Relaxed surfaces of SrY2O2 (I4/mmm)

Miller indices refer to the conventional cell with roughly a = 3.9 Å, c = 17.6 Å. A slab's termination, or an adsorbate's site, needn't be the most stable one. Unless it was free, the lattice is the bulk crystal's, which may come from another functional.

A (001) slab (4 O, 2 Sr and 4 Y atoms), relaxed in PBEsol with the first 4 atoms held:
10
Lattice="3.9335 0 0 0 3.9335 0 0 0 29.5043" pbc="T T F"
Sr 0 0 13.086
Y 1.967 1.967 16.419
O 1.967 0 17.445
O 0 1.967 17.445
Y 0 0 7.811
O 1.967 0 8.742
O 0 1.967 8.742
Y 1.967 1.967 9.845
Y 0 0 18.473
Sr 1.967 1.967 21.646

A (107) slab (12 O, 6 Sr and 12 Y atoms), relaxed in PBEsol with the first 13 atoms held:
30
Lattice="3.9335 0 0 -1.9668 16.2959 0 0 0 28.5534" pbc="T T F"
Sr 1.967 9.65 11.909
Y 0 2.881 12.25
O 0 0.671 12.435
O 0 15.305 13.488
Y 0 13.095 13.673
Sr 1.967 6.326 14.014
Y 1.967 15.854 14.354
O 1.967 13.644 14.54
O 0 11.982 15.592
Y 0 9.771 15.777
Sr 1.967 3.003 16.118
Y 1.967 12.531 16.459
O 1.967 10.32 16.644
Sr 0 0.236 7.901
O 1.967 5.731 9.38
Y 1.967 3.533 9.507
Sr 1.967 13.107 9.886
Y 0 6.208 10.147
O 0 4.036 10.336
O 1.967 2.364 11.373
Y 1.967 0.128 11.566
O 0 8.667 17.738
Y 0 6.414 17.784
Sr 0 15.88 18.146
Y 1.967 9.153 18.514
O 1.967 6.965 18.727
O 0 5.297 19.744
Y 0 3.077 19.802
Y 1.967 5.712 20.524
O 1.967 3.55 20.603

A (105) slab (24 O, 12 Sr and 24 Y atoms), relaxed in PBEsol:
60
Lattice="3.9335 0 0 0 26.2847 0 0 0 31.0573" pbc="T T F"
Sr 0 0.232 7.918
O 1.967 5.947 8.492
O 0 19.08 8.523
Y 1.967 3.796 8.968
Y 0 16.957 8.958
Y 0 6.541 9.174
Y 1.967 19.678 9.218
O 0 4.425 9.705
O 1.967 17.509 9.655
Sr 1.967 10.291 10.373
Sr 0 23.348 10.426
O 0 16.014 10.927
O 1.967 2.944 10.992
Y 1.967 0.762 11.511
Y 0 13.858 11.563
Y 0 3.596 11.785
Y 1.967 16.701 11.768
O 0 1.442 12.284
O 1.967 14.554 12.277
Sr 1.967 7.277 12.873
Sr 0 20.35 12.911
O 0 13.12 13.614
O 1.967 26.245 13.578
Y 0 10.949 14.106
Y 1.967 24.089 14.11
Y 0 0.639 14.353
Y 1.967 13.79 14.388
O 1.967 11.633 14.891
O 0 24.771 14.884
Sr 1.967 4.34 15.522
Sr 0 17.428 15.535
O 0 10.134 16.166
O 1.967 23.281 16.173
Y 0 7.977 16.669
Y 1.967 21.128 16.705
Y 0 23.963 16.948
Y 1.967 10.818 16.951
O 1.967 8.648 17.444
O 0 21.807 17.479
Sr 1.967 1.417 18.146
Sr 0 14.49 18.184
O 0 7.213 18.78
O 1.967 20.325 18.773
Y 0 5.066 19.29
Y 1.967 18.171 19.272
Y 1.967 7.91 19.494
Y 0 21.005 19.546
O 1.967 5.753 20.13
O 0 18.824 20.065
Sr 1.967 24.704 20.631
Sr 0 11.476 20.684
O 0 4.259 21.403
O 1.967 17.343 21.352
Y 0 2.089 21.839
Y 1.967 15.226 21.883
Y 1.967 4.811 22.099
Y 0 17.971 22.09
O 1.967 2.687 22.534
O 0 15.821 22.565
Sr 1.967 21.536 23.139

A (103) slab (10 O, 5 Sr and 10 Y atoms), relaxed in PBEsol:
25
Lattice="3.9335 0 0 -1.9668 10.5276 0 0 0 30.0596" pbc="T T F"
O 1.967 3.712 7.825
Y 0 4.462 8.341
Sr 1.967 8.392 8.629
Y 1.967 1.744 8.814
O 0 2.538 9.365
O 1.967 1.456 10.986
Y 0 2.285 11.591
Sr 1.967 6.11 11.768
Y 0 9.998 12.011
O 0 0.317 12.597
O 0 9.727 14.21
Y 0 0.053 14.798
Sr 1.967 3.914 15.03
Y 0 7.775 15.261
O 1.967 8.629 15.849
O 0 7.511 17.463
Y 1.967 8.357 18.048
Sr 1.967 1.718 18.292
Y 0 5.543 18.469
O 1.967 6.371 19.074
O 0 5.29 20.694
Y 1.967 6.084 21.246
Sr 0 9.963 21.431
Y 0 3.365 21.719
O 1.967 4.115 22.235
